Relaxed structures from a DFT study of Fe on Ga's site at the Ga core of the 30° Shockley partial in GaAs (F-43m)

They can include metastable forms and reference structures, such as a clean host or a free molecule. Learned potentials proposed many of the starting structures, and made any amorphous part.

The defect in the dipole's cell (As288FeGa287, charge +1, net moment 4 μB), relaxed in r2SCAN:
576
Lattice="21.4436 -19.6645 0.9696 20.3312 19.6645 -0.8532 0 0 16.0337" pbc="T T T"
As 12.494 9.405 -0.359
Ga 28.722 10.223 -0.284
As 17.196 6.133 -0.183
Ga 26.453 6.941 -0.195
As 19.488 9.396 -0.166
As 26.425 9.39 -0.206
Ga 14.827 10.218 -0.239
Ga 21.804 10.208 -0.158
As 14.85 12.683 -0.219
Ga 24.114 13.477 -0.152
As 21.913 2.851 -0.065
Ga 17.262 3.682 -0.115
Ga 24.214 3.672 -0.086
As 24.15 6.123 -0.146
Ga 19.516 6.942 -0.149
As 21.804 12.662 -0.127
Ga 17.18 13.496 -0.146
As 24.136 15.931 -0.081
As 17.24 15.957 -0.069
Ga 19.573 16.783 -0.035
As 12.971 -0.457 0.143
Ga 15.217 0.413 0.056
Ga 22.028 0.4 0.054
Ga 12.989 -2.918 0.287
Ga 26.857 -2.864 0.25
As 29.292 -6.942 0.407
As 31.639 -3.593 0.409
Ga 10.73 -6.305 0.469
Ga 31.62 -6.079 0.5
As 10.758 -3.897 0.475
As 8.393 -7.008 0.595
Ga 6.1 -2.903 0.717
Ga 33.99 -2.788 0.844
As 6.138 -0.429 0.856
Ga 3.9 0.443 0.96
As 41.18 -0.415 1.071
Ga 38.878 0.424 1.115
As 34.133 -0.331 1.23
As 4.22 2.884 1.2
Ga 6.582 3.686 1.265
As 6.637 6.143 1.369
Ga 34.491 3.76 1.5
As 34.528 6.198 1.536
Ga 8.982 6.927 1.558
Ga 11.327 10.25 1.619
As 11.428 2.808 1.683
As 32.198 2.986 1.693
As 13.69 6.13 1.722
Ga 29.907 6.998 1.681
As 29.893 9.435 1.697
As 9.582 -0.623 1.763
Ga 13.744 3.673 1.799
As 27.621 6.137 1.799
Ga 16.017 6.947 1.804
As 15.999 9.405 1.779
As 22.961 9.39 1.843
Ga 18.324 10.218 1.833
Ga 25.27 10.203 1.807
As 25.262 12.653 1.834
As 18.435 2.857 1.915
As 25.38 2.855 1.922
Ga 20.747 3.672 1.927
Ga 27.672 3.684 1.87
As 20.68 6.124 1.865
Ga 22.992 6.937 1.859
As 18.335 12.676 1.862
Ga 20.656 13.491 1.885
Ga 23.021 16.776 1.949
As 30.036 -0.413 1.988
Ga 25.515 0.403 2.03
As 20.704 15.948 1.962
As 16.282 -0.415 2.117
As 23.219 -0.421 2.06
Ga 11.766 0.395 2.076
Ga 18.581 0.409 2.076
As 18.72 -16.783 2.196
Ga 21.038 -15.955 2.165
As 21.105 -13.501 2.247
As 21.044 -3.685 2.194
Ga 16.411 -2.867 2.218
Ga 23.355 -2.872 2.199
Ga 16.501 -12.661 2.31
Ga 23.427 -12.684 2.259
As 16.503 -10.214 2.334
As 23.449 -10.228 2.289
Ga 18.813 -9.402 2.29
Ga 25.774 -9.418 2.334
As 18.79 -6.95 2.274
As 25.765 -6.96 2.31
Ga 21.102 -6.137 2.259
As 14.118 -3.703 2.307
As 28.048 -3.686 2.295
Ga 30.365 -2.83 2.334
Ga 14.157 -6.156 2.351
Ga 28.09 -6.142 2.383
Ga 9.556 -3.011 2.406
Ga 32.164 0.643 2.4
As 30.449 -10.261 2.486
Ga 11.877 -9.439 2.466
As 11.863 -6.997 2.494
As 32.791 -6.937 2.538
Ga 7.234 -6.203 2.615
Ga 35.131 -6.146 2.743
As 7.25 -3.759 2.667
Ga 7.491 0.413 2.744
As 35.187 -3.682 2.822
Ga 37.542 -2.884 2.92
As 2.815 -0.422 2.961
Ga 0.527 0.424 3.012
As 37.773 -0.43 3.121
Ga 35.496 0.386 3.21
As 7.796 2.826 3.258
As 35.616 2.867 3.455
Ga 10.17 3.585 3.609
As 10.164 6.07 3.595
Ga 33.379 6.996 3.562
As 12.494 9.404 3.65
Ga 31.084 3.847 3.703
As 31.054 6.26 3.687
Ga 12.492 6.929 3.7
Ga 28.738 10.221 3.723
As 14.928 2.854 3.847
As 17.19 6.127 3.825
Ga 26.464 6.95 3.809
As 19.488 9.397 3.84
As 26.432 9.4 3.801
Ga 14.825 10.22 3.77
Ga 21.805 10.212 3.849
As 14.844 12.685 3.792
As 21.92 2.854 3.943
As 28.843 2.862 3.857
Ga 17.254 3.672 3.897
Ga 24.221 3.672 3.921
As 24.16 6.125 3.861
Ga 19.511 6.941 3.859
As 21.813 12.67 3.877
Ga 17.177 13.49 3.871
Ga 24.128 13.488 3.853
As 24.177 15.948 3.922
Ga 28.911 0.385 4.012
As 17.232 15.947 3.956
Ga 19.561 16.776 3.982
As 19.774 -0.416 4.073
As 26.631 -0.424 4.076
Ga 15.059 0.41 4.089
Ga 22.069 0.404 4.058
As 22.179 -16.782 4.163
Ga 17.579 -15.955 4.222
Ga 24.511 -15.953 4.178
As 17.58 -3.688 4.219
As 24.531 -3.693 4.227
Ga 19.882 -2.868 4.19
As 12.734 -0.436 4.198
As 17.641 -13.498 4.295
As 24.583 -13.498 4.266
Ga 19.952 -12.679 4.26
Ga 26.916 -12.687 4.331
As 19.967 -10.223 4.291
Ga 22.283 -9.409 4.29
As 15.329 -6.96 4.34
As 22.266 -6.955 4.273
Ga 17.633 -6.139 4.28
Ga 24.586 -6.147 4.299
Ga 12.941 -2.885 4.299
Ga 26.847 -2.87 4.263
As 13.051 -10.236 4.438
As 26.95 -10.226 4.352
Ga 15.351 -9.407 4.35
As 29.297 -6.938 4.412
As 31.657 -3.586 4.405
Ga 29.284 -9.412 4.462
Ga 10.671 -6.142 4.486
Ga 31.626 -6.072 4.503
As 10.637 -3.663 4.499
As 8.385 -6.995 4.604
Ga 6.167 -2.903 4.718
Ga 34.038 -2.848 4.835
As 6.406 -0.439 4.812
Ga 4.079 0.417 4.927
Ga 32.254 0.651 4.887
As 41.149 -0.423 5.112
As 34.384 -0.431 5.245
Ga 38.867 0.423 5.176
As 4.246 2.873 5.196
Ga 6.595 3.675 5.258
As 6.646 6.136 5.365
Ga 34.516 3.765 5.48
As 34.539 6.201 5.543
Ga 8.986 6.926 5.559
Ga 11.327 10.251 5.626
As 11.385 2.784 5.714
As 32.236 2.976 5.652
As 13.677 6.112 5.735
Ga 29.906 7 5.719
As 29.893 9.437 5.719
Ga 13.723 3.649 5.816
Ga 27.673 3.686 5.842
As 27.62 6.139 5.809
Ga 16.008 6.935 5.812
As 15.996 9.395 5.784
As 22.959 9.389 5.85
Ga 18.323 10.208 5.841
Ga 25.267 10.199 5.815
As 25.255 12.648 5.847
As 18.44 2.858 5.92
As 25.382 2.855 5.934
Ga 20.749 3.673 5.933
As 20.681 6.125 5.87
Ga 22.992 6.937 5.862
As 18.34 12.666 5.868
Ga 20.661 13.487 5.89
Ga 23.031 16.78 5.944
As 30.252 -0.353 5.98
Ga 18.597 0.409 6.047
As 20.714 15.944 5.963
As 16.305 -0.42 6.063
As 23.21 -0.421 6.093
Ga 25.503 0.404 6.072
As 18.717 -16.781 6.21
Ga 21.034 -15.951 6.179
As 21.044 -3.684 6.21
Ga 16.412 -2.872 6.212
Ga 23.355 -2.872 6.212
As 21.103 -13.497 6.257
Ga 16.509 -12.659 6.315
Ga 23.424 -12.675 6.269
As 16.507 -10.211 6.346
As 23.451 -10.22 6.297
Ga 18.816 -9.4 6.301
Ga 25.778 -9.408 6.344
As 18.79 -6.949 6.288
As 25.776 -6.949 6.317
Ga 14.162 -6.16 6.346
Ga 21.102 -6.137 6.272
As 14.12 -3.708 6.285
As 28.076 -3.664 6.296
Ga 30.399 -2.791 6.326
Ga 11.626 0.383 6.271
Ga 11.877 -9.441 6.442
As 11.866 -7.002 6.436
Ga 28.104 -6.127 6.388
As 30.45 -10.262 6.491
As 32.789 -6.936 6.546
Ga 7.227 -6.214 6.633
Ga 9.522 -3.009 6.623
As 7.223 -3.774 6.712
Ga 35.13 -6.156 6.765
As 35.18 -3.695 6.854
Ga 37.53 -2.879 6.941
As 2.867 -0.417 6.907
Ga 7.346 0.433 6.942
Ga 0.579 0.425 6.978
As 37.722 -0.418 7.18
As 9.514 -0.616 7.252
Ga 35.442 0.458 7.278
As 7.756 2.851 7.285
As 35.611 2.909 7.471
Ga 10.147 3.601 7.63
As 10.154 6.08 7.606
Ga 33.378 7.002 7.565
Ga 31.091 3.725 7.685
As 31.08 6.177 7.691
Ga 12.488 6.93 7.709
As 12.493 9.403 7.656
Ga 28.723 10.223 7.733
As 17.195 6.134 7.833
Ga 26.455 6.94 7.818
As 26.425 9.39 7.81
Ga 14.829 10.209 7.778
As 14.856 12.67 7.799
As 14.949 2.852 7.854
As 28.822 2.888 7.862
Ga 17.261 3.683 7.901
Ga 24.217 3.673 7.927
As 24.151 6.124 7.87
Ga 19.515 6.943 7.867
As 19.487 9.396 7.85
Ga 21.803 10.209 7.858
As 21.803 12.663 7.889
Ga 17.187 13.484 7.875
Ga 24.113 13.478 7.864
As 24.135 15.932 7.936
Ga 29.035 0.452 7.955
As 21.915 2.853 7.952
As 17.252 15.942 7.955
Ga 19.584 16.777 7.987
As 19.73 -0.414 8.088
As 26.733 -0.411 8.067
Ga 15.215 0.414 8.072
Ga 22.031 0.401 8.073
As 22.193 -16.781 8.163
Ga 24.523 -15.954 8.177
Ga 17.591 -15.949 8.239
As 17.564 -3.683 8.23
As 24.547 -3.683 8.233
Ga 19.868 -2.865 8.198
As 12.969 -0.457 8.159
As 17.645 -13.494 8.305
As 24.588 -13.499 8.266
Ga 19.956 -12.676 8.271
Ga 26.923 -12.697 8.333
As 19.972 -10.221 8.3
Ga 22.289 -9.406 8.299
As 22.275 -6.951 8.281
Ga 17.622 -6.136 8.29
Ga 24.596 -6.139 8.305
Ga 12.988 -2.918 8.304
Ga 26.867 -2.863 8.263
As 13.031 -10.216 8.447
As 26.952 -10.232 8.358
Ga 15.341 -9.406 8.359
As 15.315 -6.956 8.352
As 29.294 -6.941 8.421
As 31.64 -3.592 8.417
Ga 29.284 -9.417 8.469
Ga 10.73 -6.305 8.486
Ga 31.622 -6.08 8.514
As 10.757 -3.897 8.492
As 8.392 -7.009 8.612
Ga 6.099 -2.902 8.733
Ga 34.002 -2.848 8.853
As 6.137 -0.428 8.873
Ga 3.899 0.443 8.977
As 41.228 -0.424 9.104
Ga 38.945 0.418 9.157
As 4.218 2.885 9.216
As 34.232 -0.396 9.253
Ga 6.581 3.685 9.282
As 6.636 6.142 9.385
Ga 34.522 3.767 9.517
As 34.536 6.202 9.55
Ga 8.981 6.924 9.575
Ga 11.327 10.244 9.635
As 11.427 2.807 9.699
As 32.218 3.013 9.729
As 13.689 6.129 9.739
Ga 29.908 6.997 9.696
As 29.893 9.435 9.715
As 9.58 -0.622 9.778
Ga 13.743 3.673 9.816
As 27.622 6.14 9.816
Ga 16.017 6.944 9.822
As 16 9.401 9.799
Ga 25.269 10.203 9.822
As 25.262 12.654 9.85
As 18.433 2.858 9.93
As 25.382 2.857 9.938
Ga 20.745 3.673 9.942
Ga 27.671 3.689 9.876
As 20.679 6.125 9.88
Ga 22.99 6.939 9.873
As 22.96 9.391 9.859
Ga 18.325 10.213 9.852
As 18.338 12.67 9.884
Ga 20.659 13.487 9.905
Ga 25.528 0.406 10.045
As 20.708 15.943 9.985
Ga 23.025 16.774 9.97
As 16.279 -0.415 10.132
As 23.228 -0.419 10.076
As 30.09 -0.41 10.06
Ga 11.764 0.394 10.092
Ga 18.577 0.41 10.09
As 18.737 -16.785 10.216
Ga 21.05 -15.953 10.186
As 21.047 -3.683 10.211
Ga 16.41 -2.867 10.235
Ga 23.359 -2.87 10.215
Ga 32.25 0.646 10.243
As 21.11 -13.499 10.264
Ga 16.511 -12.66 10.325
Ga 23.43 -12.682 10.276
As 23.452 -10.225 10.306
Ga 18.816 -9.4 10.306
As 25.771 -6.956 10.326
As 18.792 -6.949 10.291
Ga 21.105 -6.135 10.276
As 14.117 -3.703 10.323
As 28.06 -3.679 10.31
As 16.507 -10.213 10.35
Ga 25.777 -9.414 10.35
Ga 14.157 -6.156 10.368
Ga 28.097 -6.14 10.398
Ga 9.555 -3.01 10.423
Ga 30.389 -2.849 10.363
As 30.448 -10.264 10.502
Ga 11.877 -9.439 10.484
As 11.863 -6.998 10.512
As 32.791 -6.944 10.553
Ga 7.233 -6.202 10.631
As 7.25 -3.758 10.684
Ga 35.136 -6.17 10.763
As 35.194 -3.711 10.837
Ga 7.491 0.413 10.76
Ga 37.549 -2.898 10.938
As 2.83 -0.425 10.987
Ga 0.548 0.423 11.043
As 37.803 -0.443 11.146
Ga 35.545 0.402 11.207
As 7.795 2.826 11.275
As 35.636 2.872 11.473
Ga 10.17 3.584 11.626
As 10.163 6.069 11.612
Ga 33.386 6.991 11.578
Ga 31.064 3.852 11.726
As 31.056 6.263 11.704
Ga 12.492 6.927 11.717
As 12.493 9.402 11.667
Ga 28.736 10.224 11.738
As 17.189 6.126 11.844
Ga 26.46 6.952 11.824
As 26.431 9.402 11.817
Ga 14.825 10.216 11.791
As 14.845 12.68 11.816
As 14.927 2.854 11.864
As 28.829 2.877 11.879
Ga 17.253 3.672 11.914
Ga 24.216 3.675 11.934
As 24.157 6.127 11.876
Ga 19.511 6.94 11.877
As 19.488 9.395 11.859
Ga 21.806 10.211 11.867
As 21.815 12.667 11.897
Ga 17.177 13.486 11.891
Ga 24.129 13.487 11.871
As 24.18 15.946 11.942
Ga 28.913 0.412 12.048
As 21.917 2.855 11.956
As 17.231 15.945 11.979
Ga 19.561 16.774 12.003
As 19.769 -0.417 12.085
As 26.641 -0.423 12.093
Ga 15.058 0.41 12.106
Ga 22.063 0.404 12.067
As 22.184 -16.781 12.185
Ga 17.603 -15.955 12.243
Ga 24.514 -15.952 12.198
As 17.579 -3.688 12.235
As 24.536 -3.69 12.243
Ga 19.881 -2.868 12.205
As 12.733 -0.436 12.215
As 17.647 -13.498 12.313
As 24.584 -13.498 12.284
Ga 19.958 -12.677 12.278
Ga 26.916 -12.689 12.349
As 19.969 -10.222 12.307
Ga 22.286 -9.408 12.306
As 22.269 -6.953 12.289
Ga 17.633 -6.14 12.296
Ga 24.589 -6.145 12.315
Ga 12.941 -2.884 12.316
Ga 26.854 -2.871 12.28
As 26.949 -10.227 12.369
Ga 15.352 -9.408 12.366
As 15.329 -6.961 12.356
As 29.293 -6.944 12.43
As 31.646 -3.613 12.433
As 13.052 -10.239 12.455
Ga 29.282 -9.418 12.479
Ga 10.671 -6.141 12.503
Ga 31.624 -6.098 12.524
As 10.637 -3.662 12.515
As 8.384 -6.993 12.62
Ga 6.168 -2.903 12.736
Ga 34.014 -2.881 12.825
As 6.413 -0.439 12.832
Ga 4.087 0.416 12.951
As 41.151 -0.425 13.136
Ga 32.23 0.661 13.082
As 34.373 -0.451 13.208
Ga 38.866 0.419 13.208
As 4.248 2.872 13.216
Ga 6.597 3.675 13.276
As 6.646 6.136 13.382
Ga 34.542 3.752 13.516
As 34.542 6.194 13.561
Ga 8.987 6.925 13.576
Ga 11.327 10.246 13.645
As 11.386 2.784 13.731
As 32.234 3.006 13.675
Ga 29.901 7.007 13.735
As 29.891 9.442 13.733
Ga 13.724 3.649 13.834
As 13.677 6.112 13.753
As 27.614 6.146 13.825
Ga 16.009 6.935 13.831
As 15.997 9.395 13.805
Ga 25.267 10.199 13.833
As 18.439 2.857 13.936
As 25.371 2.857 13.947
Ga 20.749 3.672 13.95
Ga 27.657 3.696 13.869
As 20.681 6.124 13.888
Ga 22.992 6.937 13.88
As 22.959 9.388 13.868
Ga 18.323 10.208 13.859
As 25.256 12.647 13.865
As 18.34 12.666 13.888
Ga 20.661 13.486 13.908
As 30.213 -0.373 14.022
As 20.714 15.943 13.983
Ga 23.032 16.78 13.963
As 16.304 -0.421 14.079
As 23.195 -0.423 14.1
Ga 18.596 0.409 14.062
Ga 25.482 0.405 14.08
As 18.718 -16.784 14.239
Ga 21.036 -15.951 14.202
As 21.042 -3.686 14.225
Ga 16.412 -2.872 14.228
Ga 23.352 -2.873 14.227
As 21.104 -13.497 14.275
Ga 16.511 -12.657 14.331
Ga 23.424 -12.676 14.287
As 23.451 -10.22 14.315
Ga 18.816 -9.4 14.317
As 25.774 -6.95 14.335
As 18.789 -6.949 14.305
Ga 21.101 -6.138 14.288
As 14.12 -3.708 14.301
As 28.071 -3.667 14.318
Ga 11.627 0.383 14.289
As 16.506 -10.211 14.362
Ga 25.777 -9.41 14.362
Ga 14.162 -6.16 14.362
Ga 28.102 -6.131 14.408
Ga 30.4 -2.819 14.363
As 30.449 -10.264 14.509
Ga 11.877 -9.442 14.458
As 11.866 -7.002 14.452
As 32.787 -6.942 14.568
Ga 7.228 -6.214 14.65
Ga 9.523 -3.009 14.641
As 7.225 -3.775 14.73
Ga 35.122 -6.143 14.78
As 35.16 -3.677 14.873
As 2.865 -0.418 14.926
Ga 37.511 -2.865 14.95
Ga 0.576 0.423 15
Ga 7.35 0.433 14.962
As 37.598 -0.388 15.157
As 9.516 -0.616 15.271
Fe 35.307 0.446 15.287
As 7.758 2.852 15.304
As 35.604 2.856 15.511
Ga 10.149 3.602 15.648
As 10.155 6.081 15.623
Ga 33.375 6.998 15.584
Ga 31.071 3.734 15.73
As 31.072 6.183 15.702
Ga 12.489 6.931 15.727
As 14.95 2.852 15.871
As 28.805 2.888 15.875
Ga 28.975 0.448 15.986
As 19.727 -0.415 16.103
As 26.688 -0.415 16.07
As 22.194 -16.783 16.184
Ga 24.523 -15.955 16.195
As 17.563 -3.684 16.246
As 24.539 -3.687 16.249
Ga 19.867 -2.866 16.215
Ga 17.568 -15.941 16.257
As 17.639 -13.489 16.323
As 24.588 -13.5 16.284
Ga 19.954 -12.677 16.289
As 19.97 -10.222 16.317
Ga 22.286 -9.408 16.317
As 22.272 -6.953 16.298
Ga 17.621 -6.137 16.307
Ga 24.591 -6.142 16.323
Ga 26.923 -12.697 16.351
As 26.951 -10.233 16.376
Ga 15.339 -9.407 16.376
As 15.313 -6.957 16.368
As 13.03 -10.219 16.462
Ga 29.283 -9.417 16.487
